Relaxed point defects in Be2Sn2As3P (C2)

Each is one defect in a periodic cell, named by the atoms that it adds and removes. Nearby atoms may have rearranged, and its site needn't be the most stable one. Unless it was free, the lattice is the bulk crystal's, which may come from another functional.

S in place of one P atom (As18Be12P5SSn12, charge -1), relaxed in r2SCAN:
48
Lattice="3.7785 -8.3423 4.9836 3.7785 8.3423 4.9836 -4.9164 0 9.9768" pbc="T T T"
Be 0.532 -0.071 1.974
As 1.441 -1.477 3.458
As 3.739 7.235 4.986
Sn 1.925 -0.111 5.628
Sn 1.886 5.488 5.6
Sn 2.156 -5.622 5.71
As -0.065 1.312 6.562
Be 4.356 -2.742 6.808
Be 4.341 2.778 6.844
Be -1.896 -0.017 6.894
P 2.546 3.866 7.441
P 2.557 -1.694 7.498
S 2.612 -7.612 7.943
Be 0.736 -2.79 8.045
Be 0.751 2.806 8.069
As 5.148 -4.232 8.385
As 5.185 1.44 8.429
As -1.061 -1.437 8.454
Sn 3.216 0.007 9.298
Sn 3.213 5.434 9.34
Sn 3.207 -5.661 9.411
As 1.311 -3.937 9.947
As 1.316 1.702 9.963
As 1.296 7.106 10.035
Sn -0.56 -5.652 10.603
Sn -0.58 0.005 10.585
Sn -0.559 5.423 10.66
As 3.69 -1.403 11.469
As -2.656 1.371 11.472
As 3.73 4.109 11.481
Be 1.908 -2.756 11.839
Be 1.925 2.803 11.868
P 0.109 -1.641 12.377
P 0.087 -7.238 12.472
P 0.067 3.806 12.504
Be -1.666 -2.721 12.942
Be -1.76 2.733 13.057
Be 4.488 -0.117 13.171
As 2.73 -4.187 13.409
As 2.749 1.328 13.409
Sn 0.682 -5.541 14.286
Sn 0.737 -0.094 14.291
Sn 0.693 5.501 14.297
As -1.1 -3.72 14.816
As -1.153 1.608 14.93
As 1.227 4.141 16.444
As 1.255 -1.419 16.491
Be 2.033 0.052 18.038

S in place of one P atom (As18Be12P5SSn12, atomic moments summing to 0.6 μB), loosely relaxed in r2SCAN:
48
Lattice="3.7785 -8.3423 4.9836 3.7785 8.3423 4.9836 -4.9164 0 9.9768" pbc="T T T"
Be 0.554 -0.043 1.94
As 1.397 4.12 3.434
As 1.416 -1.448 3.468
As 3.759 7.219 4.986
Sn 1.98 -5.585 5.593
Sn 1.945 -0.098 5.635
Sn 1.907 5.488 5.629
As -0.069 1.307 6.535
Be 4.359 -2.767 6.857
Be -1.89 -0.019 6.897
Be 4.346 2.777 6.857
P 2.554 -1.713 7.49
P 2.547 3.852 7.46
S 2.574 -7.385 7.669
Be 0.739 -2.784 8.062
Be 0.746 2.788 8.071
As 5.171 1.36 8.408
As -1.047 4.137 8.44
As -1.058 -1.439 8.46
Sn 3.186 -0.045 9.311
Sn 3.189 5.462 9.324
Sn 3.211 -5.62 9.413
As 1.31 -3.923 9.961
As 1.311 1.667 9.967
As 1.321 7.163 10.003
Sn -0.549 -5.645 10.624
Sn -0.56 -0.044 10.614
Sn -0.537 5.456 10.634
As 3.696 -1.414 11.489
As -2.603 1.355 11.493
As 3.681 4.138 11.493
Be 1.908 -2.773 11.866
Be 1.9 2.784 11.87
P 0.104 -1.677 12.427
P 0.09 -7.259 12.472
P 0.079 3.837 12.484
Be -1.696 -2.748 12.998
Be 4.522 -0.058 13.122
Be -1.731 2.753 13.058
As 2.747 1.343 13.422
Sn 0.706 -5.597 14.298
Sn 0.741 -0.091 14.304
Sn 0.708 5.491 14.309
As -1.101 -3.808 14.887
As -1.134 1.625 14.937
As 1.255 -1.437 16.487
As 1.228 4.133 16.468
Be 2.055 0.011 18.044

S in place of one P atom (As36Be24P11SSn24, charge +1), relaxed in r2SCAN:
96
Lattice="1.3203 8.3423 9.972 -1.3203 8.3423 -9.972 -12.4733 5.5615 0.0095" pbc="T T T"
Be -6.988 11.117 -8.072
Be -13.22 13.903 -8.07
S -2.551 9.493 -7.479
P -8.789 12.212 -7.47
Be -4.35 8.344 -6.874
Be -10.599 11.129 -6.88
As -6.138 9.706 -6.505
As -12.403 12.486 -6.499
Sn -1.91 5.481 -5.63
Sn -8.142 8.272 -5.635
Sn -8.143 13.834 -5.627
Sn -1.869 11.128 -5.536
As -3.767 7.206 -4.987
As -10.01 9.989 -4.984
As -3.811 12.765 -4.986
As -10.014 15.546 -4.972
Sn -5.669 11.037 -4.319
Sn -11.869 13.82 -4.331
As -1.401 4.132 -3.466
As -7.644 6.92 -3.464
As -1.404 9.666 -3.453
As -7.651 12.483 -3.453
Be -3.213 8.331 -3.08
Be -9.437 11.119 -3.082
Be -3.196 13.902 -3.083
Be -9.437 16.691 -3.075
P -5.008 9.428 -2.479
P -11.244 12.203 -2.479
P -5.009 14.985 -2.496
P -11.246 17.781 -2.481
Be -0.581 5.558 -1.898
Be -6.814 8.337 -1.89
Be -0.577 11.129 -1.898
Be -6.814 13.905 -1.887
As -2.37 6.913 -1.516
As -8.598 9.7 -1.515
As -2.374 12.473 -1.521
As -8.607 15.26 -1.515
Sn -4.383 5.506 -0.658
Sn -10.584 8.259 -0.655
Sn -4.368 11.052 -0.635
Sn -10.602 13.832 -0.64
Sn -4.385 16.603 -0.643
Sn -10.6 19.399 -0.629
As -6.253 7.203 0.016
As -12.442 9.984 0.015
As -0.002 9.981 -0.008
As -6.231 12.771 0.01
As -0.009 15.549 0.003
As -6.241 18.328 0
Sn -1.912 2.787 0.551
Sn -1.874 8.276 0.647
Sn -1.867 13.826 0.645
Sn -8.118 5.483 0.657
Sn -8.101 11.057 0.655
Sn -8.113 16.618 0.653
As -3.883 4.147 1.538
As -10.115 6.924 1.531
As -3.866 9.696 1.532
As -10.098 12.479 1.529
As -3.847 15.27 1.525
As -10.107 18.04 1.532
Be -5.66 8.343 1.906
Be -11.896 11.14 1.911
Be -5.649 13.913 1.908
Be -11.897 16.684 1.901
P -1.228 6.661 2.493
P -7.468 9.43 2.498
P -1.23 12.208 2.492
P -7.461 14.997 2.493
Be -3.03 5.577 3.089
Be -9.265 8.335 3.1
Be -3.033 11.121 3.098
Be -9.267 13.909 3.093
As -4.83 6.916 3.468
As -11.05 9.706 3.46
As -4.824 12.476 3.465
As -11.063 15.259 3.464
Sn -0.584 8.278 4.338
Sn -6.819 11.05 4.342
As -2.455 9.983 4.998
As -8.687 12.766 4.984
Sn -4.328 8.272 5.636
Sn -4.332 13.84 5.623
Sn -10.559 16.617 5.629
Sn -10.554 11.068 5.655
As -0.09 6.917 6.505
As -6.323 9.699 6.513
Be -1.878 11.13 6.888
Be -8.114 13.904 6.885
P -3.687 12.221 7.475
P -9.921 14.993 7.474
Be 0.758 8.334 8.069
Be -5.492 11.13 8.076
As -1.054 9.665 8.441
As -7.289 12.48 8.453

S in place of one P atom (As18Be12P5SSn12, atomic moments summing to 0.6 μB), relaxed in HSE06:
48
Lattice="3.7785 -8.3423 4.9836 3.7785 8.3423 4.9836 -4.9164 0 9.9768" pbc="T T T"
Be 0.554 -0.045 1.948
As 1.389 4.113 3.427
As 1.42 -1.454 3.468
As 3.757 7.214 4.989
Sn 1.979 -5.577 5.588
Sn 1.933 -0.098 5.632
Sn 1.901 5.478 5.615
As -0.067 1.309 6.546
Be 4.353 -2.762 6.852
Be -1.893 -0.015 6.895
Be 4.346 2.784 6.855
P 2.553 -1.699 7.493
P 2.544 3.861 7.458
S 2.584 -7.397 7.703
Be 0.738 -2.782 8.061
Be 0.745 2.793 8.078
As 5.173 1.373 8.408
As -1.052 4.139 8.44
As -1.061 -1.438 8.458
Sn 3.197 -0.046 9.317
Sn 3.195 5.462 9.32
Sn 3.219 -5.638 9.413
As 1.311 -3.936 9.957
As 1.317 1.665 9.969
As 1.311 7.157 10.005
Sn -0.556 -5.652 10.618
Sn -0.563 -0.042 10.604
Sn -0.551 5.452 10.636
As 3.706 -1.415 11.485
As -2.601 1.354 11.487
As 3.69 4.136 11.487
Be 1.911 -2.769 11.857
Be 1.904 2.79 11.87
P 0.104 -1.671 12.422
P 0.088 -7.251 12.473
P 0.076 3.841 12.485
Be -1.691 -2.749 13.005
Be 4.523 -0.059 13.128
Be -1.733 2.752 13.059
As 2.746 1.341 13.422
Sn 0.714 -5.603 14.302
Sn 0.745 -0.091 14.3
Sn 0.713 5.489 14.309
As -1.099 -3.816 14.886
As -1.136 1.622 14.941
As 1.248 -1.43 16.484
As 1.233 4.135 16.466
Be 2.051 0.018 18.045

S in place of one P atom (As18Be12P5SSn12, charge -1), loosely relaxed in HSE06:
48
Lattice="3.7785 -8.3423 4.9836 3.7785 8.3423 4.9836 -4.9164 0 9.9768" pbc="T T T"
Be 0.541 -0.07 1.973
As 1.444 -1.479 3.459
As 3.74 7.229 4.983
Sn 1.919 -0.11 5.629
Sn 1.885 5.477 5.592
Sn 2.161 -5.649 5.746
As -0.062 1.319 6.559
Be 4.346 -2.74 6.799
Be 4.34 2.781 6.843
Be -1.9 -0.009 6.887
P 2.543 3.874 7.443
P 2.553 -1.687 7.499
S 2.647 -7.649 8.008
Be 0.729 -2.786 8.04
Be 0.751 2.804 8.075
As 5.144 -4.232 8.376
As -1.069 -1.432 8.448
As 5.19 1.459 8.433
As -1.054 4.149 8.429
Sn 3.23 0.003 9.294
Sn 3.21 5.445 9.336
Sn 3.211 -5.667 9.398
As 1.31 -3.944 9.938
As 1.325 1.693 9.963
As 1.283 7.112 10.028
Sn -0.561 -5.654 10.605
Sn -0.573 0 10.579
Sn -0.572 5.421 10.66
As 3.698 -1.402 11.462
As -2.644 1.372 11.463
As 3.736 4.115 11.466
Be 1.913 -2.757 11.831
Be 1.926 2.818 11.86
P 0.111 -1.64 12.378
P 0.084 -7.235 12.476
P 0.062 3.816 12.503
Be -1.662 -2.724 12.957
Be -1.76 2.736 13.055
Be 4.491 -0.102 13.166
As 2.74 1.337 13.406
Sn 0.68 -5.546 14.29
Sn 0.737 -0.094 14.29
Sn 0.696 5.498 14.296
As -1.122 -3.747 14.822
As -1.157 1.611 14.931
As 1.23 4.142 16.448
As 1.247 -1.414 16.489
Be 2.025 0.058 18.04
